Relaxed point defects in Pt2MnAl (I4/mmm)

Each is one defect in a periodic cell, named by the atoms that it adds and removes. Nearby atoms may have rearranged, and its site needn't be the most stable one. Unless it was free, the lattice is the bulk crystal's, which may come from another functional.

One Mn vacancy (Al16Mn15Pt32, net moment 67.3 μB), relaxed in r2SCAN:
63
Lattice="0 8.0504 7.1633 8.0504 0 7.1633 16.1009 16.1009 14.3266" pbc="T T T"
Al 4.025 0 3.582
Mn 2.012 2.012 3.579
Al 0 4.025 3.582
Al 4.025 4.025 3.582
Pt 6.038 4.019 5.379
Pt 4.019 6.038 5.379
Al 6.11 1.941 7.163
Mn 4.025 4.025 7.163
Mn 8.05 4.011 7.163
Al 6.039 6.039 7.163
Al 1.941 6.11 7.163
Mn 4.011 8.05 7.163
Mn 8.05 8.05 7.163
Pt 6.038 4.019 8.948
Pt 4.019 6.038 8.948
Pt 8.05 6.034 8.953
Pt 6.034 8.05 8.953
Mn 10.063 6.038 10.748
Al 12.076 8.05 10.745
Mn 6.038 10.063 10.748
Mn 10.063 10.063 10.748
Al 8.05 12.076 10.745
Al 12.076 12.076 10.745
Al 8.05 8.05 10.76
Pt 8.05 6.059 12.545
Pt 6.059 8.05 12.545
Pt 10.042 8.05 12.545
Pt 14.085 8.05 12.537
Pt 8.05 10.042 12.545
Pt 12.07 10.062 12.542
Pt 10.062 12.07 12.542
Pt 14.089 12.081 12.542
Pt 8.05 14.085 12.537
Pt 12.081 14.089 12.542
Al 9.991 9.991 14.327
Al 14.089 10.062 14.327
Mn 12.076 12.076 14.327
Mn 16.101 12.09 14.327
Al 10.062 14.089 14.327
Al 14.16 14.16 14.327
Mn 12.09 16.101 14.327
Pt 12.07 10.062 16.111
Pt 16.101 10.066 16.117
Pt 10.062 12.07 16.111
Pt 14.089 12.081 16.111
Pt 12.081 14.089 16.111
Pt 16.101 14.11 16.108
Pt 10.066 16.101 16.117
Pt 14.11 16.101 16.108
Pt 18.092 16.101 16.108
Pt 16.101 18.092 16.108
Mn 14.089 14.089 17.905
Mn 18.113 14.089 17.905
Al 16.101 16.101 17.894
Mn 14.089 18.113 17.905
Pt 18.117 16.101 19.7
Pt 16.101 18.117 19.7
Pt 20.132 18.113 19.705
Pt 18.113 20.132 19.705
Al 18.113 18.113 21.49
Pt 20.132 18.113 23.275
Pt 18.113 20.132 23.275
Mn 22.139 22.139 25.074
